Relaxed structures from a DFT study of an SnS-type monolayer of SnS

They can include metastable forms, forms that only their symmetry keeps from distorting, and reference structures, such as a clean host or a free molecule. Many lattices were held, and may come from another functional.

A free-standing sheet (2 S and 2 Sn atoms), relaxed in r2SCAN+rVV10 with the lattice free:
4
Lattice="4.0566 0 0 0 4.0566 0 0 0 17" pbc="T T F"
Sn 2.213 2.028 7.018
S 0.184 0 7.433
S 2.213 2.028 9.567
Sn 0.184 0 9.982

A free-standing sheet (2 S and 2 Sn atoms), relaxed in r2SCAN+rVV10 with the lattice free:
4
Lattice="4.0899 0.0325 0 0.0325 4.0899 0 0 0 17" pbc="T T F"
Sn 2.34 2.155 7.016
S 0.126 3.999 7.44
S 2.154 1.97 9.56
Sn 0.279 0.094 9.984

A free-standing sheet (2 S and 2 Sn atoms), relaxed in r2SCAN:
4
Lattice="4.4848 0 0 0 3.9464 0 0 0 17" pbc="T T F"
Sn 2.446 1.973 7.117
S 0.204 0 7.361
S 2.446 1.973 9.639
Sn 0.204 0 9.883

A free-standing sheet (2 S and 2 Sn atoms), relaxed in r2SCAN:
4
Lattice="4.4848 0 0 0 3.9464 0 0 0 17" pbc="T T F"
Sn 2.702 1.973 7.008
S 4.433 0 7.425
S 2.191 1.973 9.533
Sn 0.46 0 9.95

A free-standing sheet (2 S and 2 Sn atoms), relaxed in r2SCAN:
4
Lattice="4.4848 0 0 0 3.9464 0 0 0 17" pbc="T T F"
Sn 2.01 1.973 7.006
S 0.241 0 7.449
S 2.41 1.973 9.551
Sn 0.64 0 9.994

A free-standing sheet (2 S and 2 Sn atoms), relaxed in r2SCAN with the lattice free:
4
Lattice="4.0845 0 0 0 4.0845 0 0 0 17" pbc="T T F"
Sn 2.228 2.042 7.037
S 0.186 0 7.415
S 2.228 2.042 9.585
Sn 0.186 0 9.963

A free-standing sheet (2 S and 2 Sn atoms), relaxed in r2SCAN with the lattice free:
4
Lattice="4.1246 0.0399 0 0.0399 4.1246 0 0 0 17" pbc="T T F"
Sn 2.373 2.188 7.032
S 0.124 4.023 7.427
S 2.166 1.981 9.573
Sn 0.291 0.105 9.968

A free-standing sheet (2 S and 2 Sn atoms), relaxed in r2SCAN:
4
Lattice="4.4848 0 0 0 3.9464 0 0 0 17" pbc="T T F"
Sn 2.446 2.115 7.098
S 0.204 3.804 7.386
S 2.446 1.831 9.614
Sn 0.204 0.142 9.902

A free-standing sheet (2 S and 2 Sn atoms), relaxed in r2SCAN while held at one point of the path of reversal:
4
Lattice="4.4848 0 0 0 3.9464 0 0 0 17" pbc="T T F"
Sn 2.012 1.973 6.986
S 0.241 0 7.426
S 2.409 1.973 9.532
Sn 0.638 0.001 9.973

A free-standing sheet (2 S and 2 Sn atoms), relaxed in PBEsol with the lattice free:
4
Lattice="4.0567 0 0 0 4.0567 0 0 0 17" pbc="T T F"
Sn 2.213 2.028 7.087
S 0.184 0 7.358
S 2.213 2.028 9.642
Sn 0.184 0 9.913

A free-standing sheet (2 S and 2 Sn atoms), relaxed in PBEsol with the lattice free:
4
Lattice="4.0621 0.0053 0 0.0053 4.0621 0 0 0 17" pbc="T T F"
Sn 2.257 2.072 7.085
S 0.152 4.024 7.36
S 2.18 1.996 9.64
Sn 0.223 0.039 9.915

A free-standing sheet (2 S and 2 Sn atoms), relaxed in PBEsol:
4
Lattice="4.0879 0 0 0 4.0447 0 0 0 17" pbc="T T F"
Sn 2.23 2.071 7.09
S 0.186 3.996 7.356
S 2.23 1.974 9.644
Sn 0.186 0.048 9.91

A free-standing sheet (2 S and 2 Sn atoms), relaxed in LDA with the lattice free:
4
Lattice="4.0112 0.0034 0 0.0034 4.0112 0 0 0 17" pbc="T T F"
Sn 2.219 2.037 7.06
S 0.156 3.982 7.399
S 2.16 1.978 9.601
Sn 0.212 0.03 9.94

A free-standing sheet (2 S and 2 Sn atoms), relaxed in LDA:
4
Lattice="4.0279 0 0 0 4.0012 0 0 0 17" pbc="T T F"
Sn 2.197 2.04 7.065
S 0.183 3.962 7.395
S 2.197 1.961 9.605
Sn 0.183 0.039 9.935

A free-standing sheet (8 S and 8 Sn atoms), loosely relaxed in r2SCAN+rVV10:
16
Lattice="8.6718 0 0 0 7.9295 0 0 0 17" pbc="T T F"
Sn 2.36 2.118 7.043
Sn 6.538 2.069 7.021
Sn 2.202 6.034 7.021
Sn 6.695 6.083 7.043
S 4.895 0.07 7.444
S 4.492 3.746 7.428
S 0.559 4.035 7.444
S 0.156 7.711 7.428
S 2.324 1.763 9.573
S 7.063 2.052 9.557
S 6.66 5.728 9.573
S 2.727 6.017 9.557
Sn 0.192 0.136 9.958
Sn 4.37 0.087 9.98
Sn 0.034 4.052 9.98
Sn 4.528 4.101 9.958

A free-standing sheet (8 S and 8 Sn atoms), loosely relaxed in r2SCAN+rVV10:
16
Lattice="8.6718 0 0 0 7.9295 0 0 0 17" pbc="T T F"
Sn 2.463 2.122 7.048
Sn 6.952 2.076 7.019
Sn 2.615 6.04 7.019
Sn 6.798 6.087 7.048
S 8.593 0.076 7.447
S 0.319 3.756 7.423
S 4.257 4.041 7.447
S 4.655 7.721 7.423
S 2.485 1.774 9.578
S 6.426 2.058 9.556
S 6.821 5.739 9.578
S 2.09 6.023 9.556
Sn 0.446 0.091 9.984
Sn 4.634 0.135 9.953
Sn 0.298 4.1 9.953
Sn 4.782 4.056 9.984
